Relaxed surfaces of SrZn2As2 (Pnma)

Miller indices refer to the conventional cell with roughly a = 9.7 Å, b = 4.2 Å, c = 10.6 Å. A slab's termination, or an adsorbate's site, needn't be the most stable one. Unless it was free, the lattice is the bulk crystal's, which may come from another functional.

A (001) slab (8 As, 4 Sr and 8 Zn atoms), relaxed in r2SCAN:
20
Lattice="4.1357 0 0 0 9.9144 0 0 0 25.4381" pbc="T T F"
As 1.034 3.181 7.715
Zn 1.034 0.839 8.252
Zn 3.102 3.786 8.665
As 3.102 9.586 8.915
Sr 1.034 7.332 9.406
As 3.102 5.139 10.868
Sr 1.034 2.534 10.975
Zn 3.102 9.393 11.395
Zn 1.034 5.842 12.202
As 1.034 8.363 12.371
As 3.102 1.551 13.068
Zn 3.102 4.072 13.236
Zn 1.034 0.521 14.043
Sr 3.102 7.38 14.464
As 1.034 4.775 14.57
Sr 3.102 2.582 16.032
As 1.034 0.328 16.523
Zn 1.034 6.128 16.773
Zn 3.102 9.075 17.186
As 3.102 6.733 17.723

A (001) slab (8 As, 4 Sr and 8 Zn atoms), relaxed in r2SCAN:
20
Lattice="4.1357 0 0 0 9.9144 0 0 0 24.6611" pbc="T T F"
As 1.034 0.13 7.745
Sr 3.102 2.316 8.138
Zn 3.102 8.842 8.147
Zn 1.034 5.43 8.751
As 3.102 6.564 8.906
As 1.034 3.394 10.119
Zn 1.034 0.728 10.199
Zn 3.102 4.564 10.876
As 3.102 0.185 11.449
Sr 1.034 7.48 11.492
Sr 1.034 2.523 13.169
As 3.102 5.142 13.212
Zn 3.102 9.522 13.785
Zn 1.034 5.686 14.462
As 1.034 8.351 14.542
As 3.102 1.607 15.755
Zn 1.034 0.473 15.91
Zn 3.102 3.885 16.514
Sr 3.102 7.273 16.523
As 1.034 5.087 16.916

A (201) slab (48 As, 24 Sr and 48 Zn atoms), relaxed in r2SCAN with the first 50 atoms held:
120
Lattice="8.2713 0 0 0 23.6017 0 0 0 28.8958" pbc="T T F"
As 1.034 14.94 11.945
As 5.17 14.94 11.945
Zn 1.034 17.518 11.974
Zn 5.17 17.518 11.974
Sr 1.034 20.789 12.199
Sr 5.17 20.789 12.199
As 1.034 10.83 12.327
As 5.17 10.83 12.327
Zn 1.034 4.012 12.359
Zn 5.17 4.012 12.359
Zn 3.102 0.098 12.583
Zn 7.237 0.098 12.583
As 1.034 1.547 12.682
As 5.17 1.547 12.682
Sr 1.034 7.674 12.807
Sr 5.17 7.674 12.807
As 3.102 5.221 12.955
As 7.237 5.221 12.955
Zn 3.102 10.503 13.634
Zn 7.237 10.503 13.634
Zn 1.034 13.099 13.615
Zn 5.17 13.099 13.615
As 1.034 18.381 14.294
As 5.17 18.381 14.294
Sr 3.102 15.927 14.442
Sr 7.237 15.927 14.442
As 3.102 22.055 14.567
As 7.237 22.055 14.567
Zn 1.034 23.504 14.666
Zn 5.17 23.504 14.666
As 3.102 12.771 14.922
As 7.237 12.771 14.922
Zn 3.102 19.589 14.89
Zn 7.237 19.589 14.89
Sr 3.102 2.812 15.05
Sr 7.237 2.812 15.05
Zn 3.102 6.084 15.275
Zn 7.237 6.084 15.275
As 3.102 8.662 15.304
As 7.237 8.662 15.304
As 1.034 5.222 16.443
As 5.17 5.222 16.443
Zn 1.034 7.799 16.473
Zn 5.17 7.799 16.473
Sr 1.034 11.071 16.697
Sr 5.17 11.071 16.697
As 1.034 1.112 16.826
As 5.17 1.112 16.826
Zn 1.034 17.896 16.857
Zn 5.17 17.896 16.857
As 1.034 20.303 7.468
As 5.17 20.309 7.466
Sr 5.17 7.002 8.136
As 5.17 11.261 8.089
Zn 5.17 13.737 8.129
As 1.034 11.354 8.171
Zn 1.034 13.803 8.176
As 3.117 15.001 8.333
As 7.222 15.001 8.333
Zn 3.076 10.111 8.37
Zn 7.264 10.111 8.37
Sr 1.034 17.404 8.516
Sr 5.17 17.414 8.515
Zn 3.103 20.061 8.736
Zn 7.237 20.061 8.736
Zn 1.034 22.009 9.149
Zn 5.17 22.011 9.15
As 1.034 4.366 9.722
As 5.17 4.455 9.664
As 3.087 8.175 9.968
As 7.253 8.175 9.968
Sr 3.094 2.184 10.234
Sr 7.245 2.184 10.234
Zn 1.034 9.629 10.161
Zn 5.17 9.635 10.209
Zn 3.025 5.623 10.346
Zn 7.314 5.623 10.346
As 3.102 22.623 10.318
As 7.238 22.623 10.318
Sr 3.096 12.62 10.707
Sr 7.243 12.62 10.707
Zn 3.106 15.821 10.724
Zn 7.233 15.821 10.724
As 3.101 18.397 10.8
As 7.238 18.397 10.8
Zn 3.101 13.968 17.125
Zn 7.239 13.968 17.125
Sr 1.034 21.591 17.298
Sr 5.17 21.59 17.341
As 3.101 19.116 17.386
As 7.238 19.116 17.386
As 1.034 15.413 17.53
As 5.17 15.411 17.527
Zn 3.142 1.009 18.226
Zn 7.197 1.009 18.226
Zn 1.034 3.414 18.215
Zn 5.17 3.297 18.318
Sr 3.107 6.118 18.709
Sr 7.232 6.118 18.709
As 1.034 8.545 18.918
As 5.17 8.549 18.918
Zn 1.034 13.44 19.067
Zn 5.17 13.439 19.066
Zn 3.101 9.752 19.16
Zn 7.238 9.752 19.16
As 3.101 12.233 19.166
As 7.238 12.233 19.166
As 3.076 3.186 19.6
As 7.263 3.186 19.6
Sr 3.106 16.967 19.558
Sr 7.233 16.967 19.558
Zn 3.101 19.967 19.794
Zn 7.239 19.967 19.794
As 3.094 22.587 19.902
As 7.245 22.587 19.902
Zn 1.034 21.384 20.607
Zn 5.17 21.517 20.702
Sr 1.034 1.229 20.758
As 1.034 18.976 20.902
As 5.17 19.072 20.907

A (102) slab (24 As, 12 Sr and 24 Zn atoms), relaxed in r2SCAN with the first 28 atoms held:
60
Lattice="4.1357 0 0 0 22.5359 0 0 0 30.6125" pbc="T T F"
Zn 3.102 13.267 12.058
As 1.034 19.682 12.081
Sr 1.034 5.656 12.411
Sr 3.102 16.919 12.408
Sr 1.034 10.706 13.493
Sr 3.102 21.969 13.49
As 3.102 7.943 13.82
Zn 1.034 14.358 13.843
As 3.102 3.78 13.999
Zn 1.034 2.455 14.245
Zn 1.034 19.208 14.522
As 3.102 13.138 14.632
As 1.034 16.62 14.848
Zn 3.102 5.861 15.34
Zn 1.034 7.952 15.273
As 3.102 19.728 15.764
As 1.034 0.674 15.98
Zn 3.102 17.141 16.091
Zn 3.102 11.357 16.367
As 1.034 10.033 16.613
As 1.034 5.87 16.792
Zn 3.102 21.991 16.769
Sr 3.102 3.106 17.12
Sr 1.034 14.38 17.123
Sr 3.102 8.156 18.201
Sr 1.034 19.43 18.204
As 3.102 16.666 18.532
Zn 1.034 0.545 18.555
Sr 1.034 19.512 8.18
Sr 1.034 1.845 8.941
As 3.102 21.726 8.993
As 3.102 17.502 9.136
Zn 1.034 5.405 9.253
As 3.102 4.087 9.447
Zn 1.034 16.367 9.804
As 1.034 7.674 10.046
Zn 1.034 10.138 10.13
Zn 1.034 21.757 10.607
Zn 3.102 19.62 10.655
As 3.102 10.989 10.979
Zn 3.102 8.263 11.279
As 1.034 14.515 11.338
Zn 3.102 2.722 11.602
As 1.034 1.325 11.905
As 3.102 12.487 18.708
Zn 1.034 11.091 19.01
Zn 1.034 5.549 19.334
As 3.102 21.833 19.275
As 1.034 2.823 19.633
Zn 3.102 14.592 20.006
Zn 1.034 16.728 19.958
Zn 3.102 3.675 20.483
As 3.102 6.139 20.567
Zn 3.102 19.981 20.809
As 1.034 9.726 21.165
Zn 3.102 8.408 21.359
As 1.034 18.846 21.477
As 1.034 14.622 21.62
Sr 3.102 11.967 21.672
Sr 3.102 16.837 22.432

A (100) slab (16 As, 8 Sr and 16 Zn atoms), relaxed in r2SCAN:
40
Lattice="4.1357 0 0 0 10.7092 0 0 0 35.2353" pbc="T T F"
As 1.034 10.301 8.134
Sr 3.102 1.837 8.552
Zn 3.102 9.156 8.841
Zn 3.102 5.155 9.538
As 1.034 3.818 9.735
Zn 1.034 0.259 10.488
As 3.102 7.397 10.511
Zn 1.034 6.115 11.027
As 3.102 0.433 11.717
Sr 3.102 3.45 12.642
Sr 1.034 8.768 12.802
As 1.034 5.689 13.524
Zn 3.102 0.59 14.178
Zn 3.102 6.535 14.602
As 1.034 1.817 14.933
As 3.102 8.941 15.336
Zn 1.034 4.2 15.657
Zn 1.034 10.214 16.05
As 3.102 5.032 16.724
Sr 3.102 1.969 17.611
Sr 1.034 7.323 17.624
As 1.034 10.387 18.512
Zn 3.102 4.859 19.186
Zn 3.102 9.555 19.578
As 1.034 3.586 19.899
As 3.102 7.171 20.302
Zn 1.034 1.181 20.633
Zn 1.034 5.945 21.057
As 3.102 0.334 21.712
Sr 3.102 3.413 22.434
Sr 1.034 8.805 22.593
As 1.034 5.788 23.518
Zn 3.102 0.76 24.208
As 1.034 2.043 24.724
Zn 3.102 5.614 24.747
As 3.102 9.172 25.5
Zn 1.034 10.51 25.697
Zn 1.034 3.802 26.394
Sr 1.034 7.191 26.683
As 3.102 4.946 27.102

A (101) slab (16 As, 8 Sr and 16 Zn atoms), relaxed in r2SCAN with the first 17 atoms held:
40
Lattice="4.1357 0 0 0 14.5939 0 0 0 30.3916" pbc="T T F"
As 3.102 6.677 12.217
As 1.034 3.099 13.09
Zn 3.102 4.432 13.285
As 1.034 9.903 13.546
Sr 3.102 0.81 13.987
Zn 1.034 12.458 14.072
Zn 3.102 9.995 14.89
Sr 1.034 7.049 14.975
As 3.102 12.549 15.416
Zn 1.034 3.427 15.678
As 3.102 4.76 15.872
As 1.034 1.181 16.745
As 3.102 8.758 17.047
Zn 3.102 14.366 17.098
Sr 1.034 11.479 17.629
Zn 3.102 6.297 17.813
Zn 1.034 8.297 18.424
Sr 1.034 0.254 8.16
As 3.102 12.596 8.456
Zn 1.034 11.34 8.695
As 1.034 8.987 9.39
As 3.102 2.119 9.607
Zn 3.102 7.879 9.954
Sr 1.034 4.744 10.545
Zn 3.102 14.184 10.54
Zn 1.034 1.628 11.128
Sr 3.102 11.088 11.503
Zn 1.034 8.155 11.866
As 1.034 13.726 11.866
Sr 3.102 2.939 18.658
As 1.034 5.779 19.133
As 3.102 13.246 19.39
Zn 1.034 14.408 19.978
Zn 3.102 10.952 20.266
As 1.034 9.726 20.508
As 1.034 1.965 21.007
Sr 3.102 7.435 21.063
Zn 1.034 4.754 21.545
Zn 3.102 2.775 22.018
As 3.102 4.997 22.901

A (103) slab (32 As, 16 Sr and 32 Zn atoms), relaxed in r2SCAN:
80
Lattice="4.1357 0 0 0 31.6124 0 0 0 30.4879" pbc="T T F"
As 3.102 25.733 7.879
Zn 1.034 24.737 8.428
Zn 3.102 27.723 9.153
Sr 1.034 4.88 9.632
Zn 1.034 13.2 9.617
Zn 1.034 17.967 9.566
Sr 1.034 9.69 9.689
As 3.102 11.932 9.802
As 1.034 15.557 10.048
As 1.034 28.728 10.032
Zn 3.102 21.411 10.134
As 1.034 22.683 10.075
As 3.102 7.107 10.189
As 3.102 18.993 10.194
As 3.102 2.954 10.82
Sr 3.102 24.89 10.984
Zn 3.102 16.353 11.102
Sr 3.102 30.568 11.242
Zn 1.034 2.197 11.797
Zn 1.034 7.408 11.816
Zn 3.102 5.323 12.122
Zn 3.102 11.017 12.153
Zn 1.034 27.931 12.375
Zn 1.034 22.814 12.581
As 1.034 9.688 12.712
Sr 1.034 19.382 12.746
Sr 1.034 14.209 12.855
As 1.034 25.381 13.314
As 1.034 0.497 13.498
As 1.034 5.524 13.522
As 3.102 16.629 13.643
As 3.102 21.819 13.576
As 3.102 28.601 13.674
As 3.102 12.428 14.379
Zn 3.102 26.101 14.413
Zn 3.102 30.946 14.414
Sr 3.102 3.055 14.471
Sr 3.102 8.291 14.709
Zn 1.034 11.171 14.898
Zn 1.034 16.901 15.036
Zn 3.102 14.711 15.452
Zn 3.102 20.441 15.59
Sr 1.034 23.321 15.779
Sr 1.034 28.558 16.017
Zn 1.034 0.666 16.074
Zn 1.034 5.511 16.075
As 1.034 19.184 16.109
As 1.034 3.011 16.814
As 1.034 14.984 16.845
As 1.034 9.794 16.912
As 3.102 26.088 16.966
As 3.102 31.116 16.99
As 3.102 6.231 17.174
Sr 3.102 17.403 17.633
Sr 3.102 12.23 17.742
As 3.102 21.925 17.776
Zn 3.102 8.799 17.907
Zn 3.102 3.681 18.112
Zn 1.034 20.596 18.335
Zn 1.034 26.289 18.365
Zn 3.102 24.205 18.671
Zn 3.102 29.415 18.691
Sr 1.034 1.044 19.246
Zn 1.034 15.26 19.386
Sr 1.034 6.722 19.504
As 1.034 28.658 19.668
As 1.034 12.619 20.294
As 1.034 24.505 20.299
As 3.102 8.929 20.413
Zn 1.034 10.201 20.353
As 3.102 16.056 20.439
As 3.102 2.885 20.455
As 1.034 19.68 20.686
Sr 3.102 21.922 20.798
Zn 3.102 13.645 20.922
Zn 3.102 18.413 20.871
Sr 3.102 26.732 20.856
Zn 1.034 3.89 21.335
Zn 3.102 6.875 22.06
As 1.034 5.88 22.609

A (011) slab (24 As, 12 Sr and 24 Zn atoms), relaxed in r2SCAN:
60
Lattice="9.9144 0 0 0 11.48 0 0 0 27.4956" pbc="T T F"
Sr 7.481 2.792 8.088
Sr 7.39 8.532 8.088
As 8.497 5.64 8.454
As 6.374 11.38 8.454
Zn 6.186 5.706 9.183
Zn 8.685 11.446 9.183
As 0.125 1.939 9.52
As 4.832 7.679 9.52
Zn 4.771 1.327 9.613
Zn 0.186 7.067 9.613
As 5.239 3.645 10.173
As 9.633 9.385 10.173
Zn 9.415 4.195 10.407
Zn 5.456 9.935 10.407
Zn 0.915 0.092 10.979
As 1.568 5.646 10.952
Zn 4.042 5.832 10.979
As 3.389 11.386 10.952
Sr 7.479 1.482 11.827
Sr 7.393 7.222 11.827
Sr 2.472 2.803 11.866
Sr 2.485 8.543 11.866
Zn 5.882 4.161 12.626
Zn 8.99 9.901 12.626
As 8.347 4.346 12.691
As 6.525 10.086 12.691
Zn 4.425 0.003 13.193
Zn 0.532 5.743 13.193
As 0.24 0.534 13.416
As 4.717 6.274 13.416
As 5.197 2.226 14.08
As 9.675 7.966 14.08
Zn 9.382 2.757 14.303
Zn 5.489 8.497 14.303
As 1.567 4.155 14.805
As 3.39 9.895 14.805
Zn 4.033 4.339 14.87
Zn 0.924 10.079 14.87
Sr 7.442 5.697 15.63
Sr 7.43 11.437 15.63
Sr 2.522 1.278 15.668
Sr 2.435 7.018 15.668
Zn 5.872 2.668 16.516
As 8.346 2.854 16.544
Zn 8.999 8.408 16.516
As 6.526 8.594 16.544
Zn 0.499 4.305 17.088
Zn 4.458 10.045 17.088
As 4.676 4.856 17.323
As 0.282 10.596 17.323
Zn 9.728 1.433 17.882
Zn 5.143 7.173 17.882
As 5.082 0.821 17.975
As 9.789 6.561 17.975
Zn 3.728 2.794 18.313
Zn 1.229 8.534 18.313
As 1.417 2.861 19.041
As 3.54 8.601 19.041
Sr 2.433 5.708 19.408
Sr 2.524 11.448 19.408

A (012) slab (32 As, 16 Sr and 32 Zn atoms), relaxed in r2SCAN:
80
Lattice="9.9144 0 0 0 13.5315 0 0 0 29.3775" pbc="T T F"
As 8.477 8.301 7.573
Sr 7.342 11.182 8.015
Zn 6.181 7.972 8.303
As 5.123 5.809 8.734
Zn 0.155 9.43 9.07
Zn 9.272 6.784 9.227
As 4.872 9.955 9.195
As 6.436 0.35 9.307
Sr 7.257 3.438 9.524
Zn 8.788 0.312 9.82
As 1.608 7.658 9.907
Zn 4.116 7.732 10.033
Sr 2.545 4.693 10.247
As 9.657 11.53 10.243
Zn 4.758 1.373 10.748
As 0.251 2.143 10.667
Zn 5.453 11.885 10.652
Zn 5.863 5.784 11.099
As 8.357 5.822 11.241
Sr 7.317 8.927 11.221
Sr 2.544 10.142 11.605
As 3.407 13.143 11.605
Zn 0.966 13.403 11.568
As 5.172 3.43 11.975
Zn 0.587 7.098 12.091
Zn 9.401 3.825 12.325
As 4.723 7.533 12.588
Zn 8.996 11.264 12.7
Sr 7.45 0.881 12.772
As 6.52 11.4 12.906
As 1.597 5.131 13.211
Sr 2.5 2.064 13.434
Zn 4.051 5.286 13.462
As 9.718 8.981 13.532
Zn 4.417 12.617 13.789
Zn 5.465 9.44 14.026
As 0.245 13.091 14.047
Sr 7.401 6.355 14.309
Zn 5.854 3.157 14.464
As 8.319 3.324 14.508
As 3.361 10.654 14.87
Zn 0.897 10.82 14.914
Sr 2.444 7.622 15.069
As 5.203 0.887 15.33
Zn 0.508 4.537 15.352
Zn 9.374 1.36 15.588
As 4.761 4.996 15.846
Zn 9.008 8.691 15.916
Sr 7.457 11.913 15.943
As 6.554 8.847 16.166
As 1.563 2.577 16.472
Sr 2.493 13.096 16.606
Zn 4.039 2.714 16.677
As 9.68 6.444 16.789
Zn 4.444 10.152 17.052
Zn 5.544 6.879 17.286
As 0.215 10.548 17.402
Zn 5.923 0.574 17.809
As 8.364 0.834 17.773
Sr 7.502 3.835 17.772
As 3.399 8.156 18.137
Sr 2.36 5.051 18.157
Zn 0.906 8.194 18.279
Zn 9.715 12.604 18.63
Zn 0.495 2.092 18.725
As 5.208 11.834 18.71
As 4.7 2.447 19.135
Sr 7.502 9.284 19.131
Zn 9.073 6.245 19.345
As 6.565 6.319 19.471
Zn 3.83 0.133 19.557
Sr 2.299 10.539 19.853
As 1.478 0.096 20.071
As 9.829 4.023 20.183
Zn 4.315 7.193 20.151
Zn 5.112 4.547 20.308
As 0.166 8.168 20.644
Zn 1.224 6.005 21.074
Sr 2.385 2.795 21.362
As 3.52 5.676 21.804

A (111) slab (24 As, 12 Sr and 24 Zn atoms), relaxed in r2SCAN:
60
Lattice="10.7424 0 0 1.5922 11.369 0 0 0 26.8012" pbc="T T F"
As 2.269 0.686 8.078
Zn 4.791 9.96 8.397
Sr 11.131 4.32 8.944
Sr 11.945 10.09 8.855
As 9.558 1.699 9.225
As 8.849 9.604 9.375
Zn 3.553 2.118 9.522
Zn 7.814 3.307 9.525
Zn 9.885 7.445 9.534
As 5.102 7.945 9.472
As 1.48 7.066 9.784
As 5.852 2.105 10.181
As 8.404 5.544 10.176
Zn 1.044 1.197 10.257
Zn 7.357 7.882 10.445
Zn 7.872 0.373 10.465
Sr 5.143 5.166 10.91
Zn 3.327 8.332 11.134
Sr 6.27 10.695 11.096
As 2.205 3.307 11.288
Zn 1.489 5.692 11.858
As 2.525 10.64 11.871
Sr 9.717 3.05 12.372
Sr 10.494 8.8 12.394
Zn 6.038 2.219 12.643
Zn 8.249 5.987 12.669
Zn 2.087 1.314 12.919
As 7.98 0.448 12.969
As 7.23 8.302 13.045
As 3.411 6.818 13.143
As 10.516 5.833 13.658
As 4.355 0.834 13.833
As 6.697 4.348 13.756
Zn 11.84 11.336 13.882
Zn 5.678 6.664 14.133
Zn 7.889 10.431 14.158
Sr 3.433 3.85 14.408
Sr 4.21 9.601 14.429
As 0.659 2.01 14.93
Zn 1.695 6.958 14.943
As 11.721 9.343 15.513
Sr 7.657 1.955 15.705
Zn 10.6 4.319 15.667
Sr 8.784 7.485 15.891
Zn 4.463 0.908 16.336
Zn 6.57 4.769 16.356
Zn 0.548 0.084 16.545
As 5.523 7.106 16.625
As 8.075 10.546 16.62
As 1.704 5.584 17.017
As 8.824 4.705 17.33
Zn 4.041 5.206 17.267
Zn 6.112 9.343 17.277
Zn 10.374 10.532 17.28
As 5.078 3.047 17.426
As 4.368 10.951 17.576
Sr 1.982 2.56 17.946
Sr 2.796 8.33 17.857
Zn 9.136 2.691 18.405
As 10.065 0.595 18.723

A (001) slab (8 As, 4 Sr and 8 Zn atoms), relaxed in RPBE:
20
Lattice="4.2266 0 0 0 10.1682 0 0 0 25.6485" pbc="T T F"
As 3.17 1.92 7.713
Zn 3.17 4.299 8.299
Zn 1.057 1.278 8.668
As 1.057 5.523 8.917
Sr 3.17 7.724 9.499
As 1.057 9.982 10.92
Sr 3.17 2.434 11.064
Zn 1.057 5.642 11.454
Zn 3.17 9.26 12.309
As 3.17 6.672 12.498
As 1.057 3.496 13.151
Zn 1.057 0.908 13.34
Zn 3.17 4.526 14.194
Sr 1.057 7.734 14.584
As 3.17 0.187 14.729
Sr 1.057 2.445 16.15
As 3.17 4.645 16.731
Zn 3.17 8.89 16.98
Zn 1.057 5.869 17.35
As 1.057 8.248 17.936

A (001) slab with H added as an adsorbate (16 As, 1 H, 8 Sr and 16 Zn atoms), relaxed in RPBE with the first 26 atoms held:
41
Lattice="8.4532 0 0 0 10.1682 0 0 0 25.6485" pbc="T T F"
As 3.17 1.92 6.463
As 7.397 1.92 6.463
Zn 3.17 4.299 7.049
Zn 7.397 4.299 7.049
Zn 1.057 1.278 7.418
Zn 5.283 1.278 7.418
As 1.057 5.523 7.667
As 5.283 5.523 7.667
Sr 3.17 7.724 8.249
Sr 7.397 7.724 8.249
As 1.057 9.982 9.67
As 5.283 9.982 9.67
Sr 3.17 2.434 9.814
Sr 7.397 2.434 9.814
Zn 1.057 5.642 10.204
Zn 5.283 5.642 10.204
Zn 3.17 9.26 11.059
Zn 7.397 9.26 11.059
As 3.17 6.672 11.248
As 7.397 6.672 11.248
As 1.057 3.496 11.901
As 5.283 3.496 11.901
Zn 1.057 0.908 12.09
Zn 5.283 0.908 12.09
Zn 3.17 4.526 12.944
Zn 7.397 4.526 12.944
As 7.396 0.178 13.351
Sr 1.004 7.771 13.368
Sr 5.336 7.77 13.368
As 3.17 0.174 13.476
Sr 0.933 2.324 15.058
Sr 5.406 2.327 15.057
As 7.397 4.754 15.418
As 3.17 4.575 15.492
Zn 3.17 8.909 15.804
Zn 7.396 9.536 16.013
Zn 1.102 5.901 16.064
Zn 5.239 5.9 16.064
H 7.396 1.053 16.309
As 1.004 8.283 16.635
As 5.335 8.282 16.636

A (001) slab with H added as an adsorbate (16 As, 1 H, 8 Sr and 16 Zn atoms), relaxed in RPBE with the first 26 atoms held:
41
Lattice="8.4532 0 0 0 10.1682 0 0 0 25.6485" pbc="T T F"
As 3.17 1.92 6.463
As 7.397 1.92 6.463
Zn 3.17 4.299 7.049
Zn 7.397 4.299 7.049
Zn 1.057 1.278 7.418
Zn 5.283 1.278 7.418
As 1.057 5.523 7.667
As 5.283 5.523 7.667
Sr 3.17 7.724 8.249
Sr 7.397 7.724 8.249
As 1.057 9.982 9.67
As 5.283 9.982 9.67
Sr 3.17 2.434 9.814
Sr 7.397 2.434 9.814
Zn 1.057 5.642 10.204
Zn 5.283 5.642 10.204
Zn 3.17 9.26 11.059
Zn 7.397 9.26 11.059
As 3.17 6.672 11.248
As 7.397 6.672 11.248
As 1.057 3.496 11.901
As 5.283 3.496 11.901
Zn 1.057 0.908 12.09
Zn 5.283 0.908 12.09
Zn 3.17 4.526 12.944
Zn 7.397 4.526 12.944
As 7.396 0.279 13.428
Sr 1.028 7.715 13.36
Sr 5.311 7.714 13.358
As 3.17 0.166 13.484
H 7.396 7.45 14.273
Sr 1.042 2.411 14.929
Sr 5.291 2.409 14.929
As 3.169 4.632 15.466
As 7.391 4.588 15.517
Zn 7.395 8.555 15.572
Zn 3.171 8.829 15.791
Zn 1.056 5.883 16.145
Zn 5.279 5.89 16.149
As 1.057 8.254 16.798
As 5.284 8.261 16.805

A (001) slab (16 As, 8 Sr and 16 Zn atoms), relaxed in RPBE with the first 26 atoms held:
40
Lattice="8.4532 0 0 0 10.1682 0 0 0 25.6485" pbc="T T F"
As 3.17 1.92 6.463
As 7.397 1.92 6.463
Zn 3.17 4.299 7.049
Zn 7.397 4.299 7.049
Zn 1.057 1.278 7.418
Zn 5.283 1.278 7.418
As 1.057 5.523 7.667
As 5.283 5.523 7.667
Sr 3.17 7.724 8.249
Sr 7.397 7.724 8.249
As 1.057 9.982 9.67
As 5.283 9.982 9.67
Sr 3.17 2.434 9.814
Sr 7.397 2.434 9.814
Zn 1.057 5.642 10.204
Zn 5.283 5.642 10.204
Zn 3.17 9.26 11.059
Zn 7.397 9.26 11.059
As 3.17 6.672 11.248
As 7.397 6.672 11.248
As 1.057 3.496 11.901
As 5.283 3.496 11.901
Zn 1.057 0.908 12.09
Zn 5.283 0.908 12.09
Zn 3.17 4.526 12.944
Zn 7.397 4.526 12.944
Sr 1.058 7.734 13.323
Sr 5.281 7.733 13.323
As 3.17 0.175 13.479
As 7.396 0.182 13.477
Sr 1.056 2.444 14.901
Sr 5.283 2.447 14.9
As 3.17 4.646 15.479
As 7.397 4.64 15.477
Zn 3.17 8.878 15.739
Zn 7.396 8.906 15.719
Zn 1.055 5.879 16.087
Zn 5.286 5.878 16.087
As 1.05 8.254 16.682
As 5.289 8.253 16.684

A (102) slab (16 As, 8 Sr and 16 Zn atoms), relaxed in RPBE with the first 29 atoms held:
40
Lattice="4.2266 0 0 0 23.0792 0 0 0 26.0945" pbc="T T F"
Sr 1.057 19.971 6.946
Sr 1.057 1.871 7.735
As 3.17 22.269 7.713
As 3.17 17.934 7.874
Zn 1.057 5.527 8.083
As 3.17 4.152 8.298
Zn 1.057 16.746 8.558
As 1.057 7.869 8.932
Zn 1.057 10.411 8.91
Zn 3.17 20.11 9.429
Zn 1.057 22.209 9.386
As 3.17 11.234 9.872
As 1.057 14.793 10.072
Zn 3.17 8.577 10.18
Zn 3.17 2.648 10.476
As 1.057 1.299 10.733
Zn 3.17 13.558 10.887
As 1.057 20.113 10.909
Sr 3.17 17.275 11.229
Sr 1.057 5.788 11.258
Sr 3.17 22.451 12.337
Sr 1.057 10.964 12.365
As 3.17 8.125 12.686
Zn 1.057 14.681 12.708
As 3.17 3.861 12.861
Zn 1.057 2.512 13.118
Zn 1.057 19.662 13.414
As 3.17 13.446 13.523
As 1.057 17.004 13.722
Zn 1.057 8.202 14.142
Zn 3.17 6.033 14.208
Zn 3.17 17.838 14.679
As 3.17 20.374 14.663
Zn 3.17 11.506 15.044
As 1.057 1.011 15.3
Zn 3.17 22.718 15.519
As 1.057 10.321 15.728
Sr 3.17 3.297 15.863
As 1.057 5.981 15.867
Sr 3.17 8.264 16.644

A (102) slab with H added as an adsorbate (32 As, 1 H, 16 Sr and 32 Zn atoms), relaxed in RPBE with the first 58 atoms held:
81
Lattice="8.4532 0 0 0 23.0792 0 0 0 26.0945" pbc="T T F"
Sr 1.057 19.971 6.946
Sr 5.283 19.971 6.946
Sr 1.057 1.871 7.735
Sr 5.283 1.871 7.735
As 3.17 22.269 7.713
As 7.397 22.269 7.713
As 3.17 17.934 7.874
As 7.397 17.934 7.874
Zn 1.057 5.527 8.083
Zn 5.283 5.527 8.083
As 3.17 4.152 8.298
As 7.397 4.152 8.298
Zn 1.057 16.746 8.558
Zn 5.283 16.746 8.558
As 1.057 7.869 8.932
As 5.283 7.869 8.932
Zn 1.057 10.411 8.91
Zn 5.283 10.411 8.91
Zn 3.17 20.11 9.429
Zn 7.397 20.11 9.429
Zn 1.057 22.209 9.386
Zn 5.283 22.209 9.386
As 3.17 11.234 9.872
As 7.397 11.234 9.872
As 1.057 14.793 10.072
As 5.283 14.793 10.072
Zn 3.17 8.577 10.18
Zn 7.397 8.577 10.18
Zn 3.17 2.648 10.476
Zn 7.397 2.648 10.476
As 1.057 1.299 10.733
As 5.283 1.299 10.733
Zn 3.17 13.558 10.887
Zn 7.397 13.558 10.887
As 1.057 20.113 10.909
As 5.283 20.113 10.909
Sr 3.17 17.275 11.229
Sr 7.397 17.275 11.229
Sr 1.057 5.788 11.258
Sr 5.283 5.788 11.258
Sr 3.17 22.451 12.337
Sr 7.397 22.451 12.337
Sr 1.057 10.964 12.365
Sr 5.283 10.964 12.365
As 3.17 8.125 12.686
As 7.397 8.125 12.686
Zn 1.057 14.681 12.708
Zn 5.283 14.681 12.708
As 3.17 3.861 12.861
As 7.397 3.861 12.861
Zn 1.057 2.512 13.118
Zn 5.283 2.512 13.118
Zn 1.057 19.662 13.414
Zn 5.283 19.662 13.414
As 3.17 13.446 13.523
As 7.397 13.446 13.523
As 1.057 17.004 13.722
As 5.283 17.004 13.722
Zn 3.198 6.081 14.234
Zn 7.369 6.081 14.234
Zn 1.057 8.194 14.151
Zn 5.283 8.21 14.274
Zn 3.17 17.854 14.685
Zn 7.396 17.854 14.685
As 3.17 20.379 14.684
As 7.397 20.379 14.684
Zn 3.211 11.453 15.05
Zn 7.355 11.453 15.05
As 1.057 1.013 15.291
As 5.283 1.011 15.289
Zn 3.169 22.745 15.523
Zn 7.397 22.745 15.523
As 1.057 10.34 15.582
As 1.057 5.938 15.747
As 5.283 10.281 15.795
Sr 3.172 3.348 15.865
Sr 7.395 3.348 15.865
As 5.283 6.007 15.906
Sr 2.94 8.259 17.013
Sr 7.626 8.259 17.013
H 1.057 8.244 18.489
